Relaxed structures from a DFT study of SiH3CH3 adsorbed on Mo(110)

They can include metastable forms and reference structures, such as a clean host or a free molecule. Learned potentials proposed many of the starting structures, and made any amorphous part.

A slab (CH6Mo64Si), relaxed in rev-vdW-DF2 with the first 32 atoms held:
72
Lattice="10.9074 0 0 -3.6358 10.2836 0 0 0 25" pbc="T T F"
Mo 0 0 6
Mo 2.727 0 6
Mo 5.454 0 6
Mo 8.181 0 6
Mo -0.909 2.571 6
Mo 1.818 2.571 6
Mo 4.545 2.571 6
Mo 7.272 2.571 6
Mo -1.818 5.142 6
Mo 0.909 5.142 6
Mo 3.636 5.142 6
Mo 6.363 5.142 6
Mo -2.727 7.713 6
Mo 0 7.713 6
Mo 2.727 7.713 6
Mo 5.454 7.713 6
Mo 0.909 1.285 8.226
Mo 3.636 1.285 8.226
Mo 6.363 1.285 8.226
Mo 9.089 1.285 8.226
Mo 0 3.856 8.226
Mo 2.727 3.856 8.226
Mo 5.454 3.856 8.226
Mo 8.181 3.856 8.226
Mo -0.909 6.427 8.226
Mo 1.818 6.427 8.226
Mo 4.545 6.427 8.226
Mo 7.272 6.427 8.226
Mo -1.818 8.998 8.226
Mo 0.909 8.998 8.226
Mo 3.636 8.998 8.226
Mo 6.363 8.998 8.226
Mo 8.202 0.018 10.443
Mo 0.897 5.109 10.437
Mo 1.823 2.566 10.455
Mo 4.542 2.568 10.457
Mo 7.271 2.575 10.47
Mo 9.998 2.56 10.464
Mo 3.635 5.145 10.47
Mo 6.355 5.145 10.464
Mo 9.084 5.146 10.474
Mo -0.006 7.692 10.468
Mo 2.714 7.713 10.45
Mo 5.444 7.717 10.465
Mo 8.174 7.717 10.455
Mo -3.631 10.282 10.457
Mo -0.903 10.275 10.465
Mo 1.833 10.279 10.469
Mo 0.914 1.299 12.601
Mo 3.633 1.302 12.622
Mo 6.357 1.307 12.587
Mo 9.102 1.3 12.592
Mo 0.035 3.848 12.606
Mo 2.778 3.828 12.608
Mo 5.459 3.865 12.617
Mo 8.181 3.866 12.6
Mo 1.831 6.383 12.641
Mo 4.551 6.406 12.64
Mo 7.245 6.432 12.608
Mo -0.955 6.452 12.61
Mo -1.853 9 12.618
Mo 3.684 8.995 12.634
Mo 6.395 8.995 12.608
Mo 0.833 9.054 12.672
H 0.37 5.531 13.698
Si 2.294 7.994 14.518
H 0.981 9.12 14.512
H 3.539 9.128 14.476
C 2.315 7.685 16.372
H 3.218 7.119 16.64
H 1.432 7.094 16.656
H 2.307 8.633 16.928

A slab (CH6Mo64Si), relaxed in rev-vdW-DF2 with the first 32 atoms held:
72
Lattice="10.9074 0 0 -3.6358 10.2836 0 0 0 25" pbc="T T F"
Mo 0 0 6
Mo 2.727 0 6
Mo 5.454 0 6
Mo 8.181 0 6
Mo -0.909 2.571 6
Mo 1.818 2.571 6
Mo 4.545 2.571 6
Mo 7.272 2.571 6
Mo -1.818 5.142 6
Mo 0.909 5.142 6
Mo 3.636 5.142 6
Mo 6.363 5.142 6
Mo -2.727 7.713 6
Mo 0 7.713 6
Mo 2.727 7.713 6
Mo 5.454 7.713 6
Mo 0.909 1.285 8.226
Mo 3.636 1.285 8.226
Mo 6.363 1.285 8.226
Mo 9.089 1.285 8.226
Mo 0 3.856 8.226
Mo 2.727 3.856 8.226
Mo 5.454 3.856 8.226
Mo 8.181 3.856 8.226
Mo -0.909 6.427 8.226
Mo 1.818 6.427 8.226
Mo 4.545 6.427 8.226
Mo 7.272 6.427 8.226
Mo -1.818 8.998 8.226
Mo 0.909 8.998 8.226
Mo 3.636 8.998 8.226
Mo 6.363 8.998 8.226
Mo 8.198 0.017 10.443
Mo 0.899 5.12 10.443
Mo 2.722 7.717 10.438
Mo 0.002 -0.001 10.458
Mo -0.909 2.571 10.472
Mo 1.819 2.57 10.458
Mo 4.543 2.572 10.458
Mo 7.268 2.57 10.47
Mo -1.818 5.146 10.47
Mo 3.63 5.148 10.47
Mo 6.359 5.144 10.462
Mo 0.012 7.705 10.481
Mo 5.446 7.716 10.47
Mo 8.179 7.714 10.458
Mo -0.901 10.278 10.46
Mo 1.829 10.275 10.481
Mo 0.912 1.284 12.596
Mo 3.625 1.316 12.594
Mo 6.36 1.31 12.594
Mo 9.094 1.284 12.596
Mo 2.74 3.841 12.606
Mo 0.004 3.853 12.596
Mo 5.456 3.859 12.609
Mo 8.18 3.857 12.601
Mo -0.933 6.422 12.594
Mo 4.574 6.407 12.611
Mo 7.27 6.425 12.609
Mo -1.85 8.999 12.594
Mo 6.382 8.991 12.606
Mo 1.83 6.402 12.655
Mo 0.857 9.036 12.653
Mo 3.664 8.996 12.655
H 1.589 6.399 14.458
H 3.589 9.224 14.457
Si 2.494 7.878 14.664
H 0.307 9.431 14.745
C 1.051 8.901 15.407
H 3.224 7.363 15.869
H 0.433 8.232 16.024
H 1.48 9.704 16.026
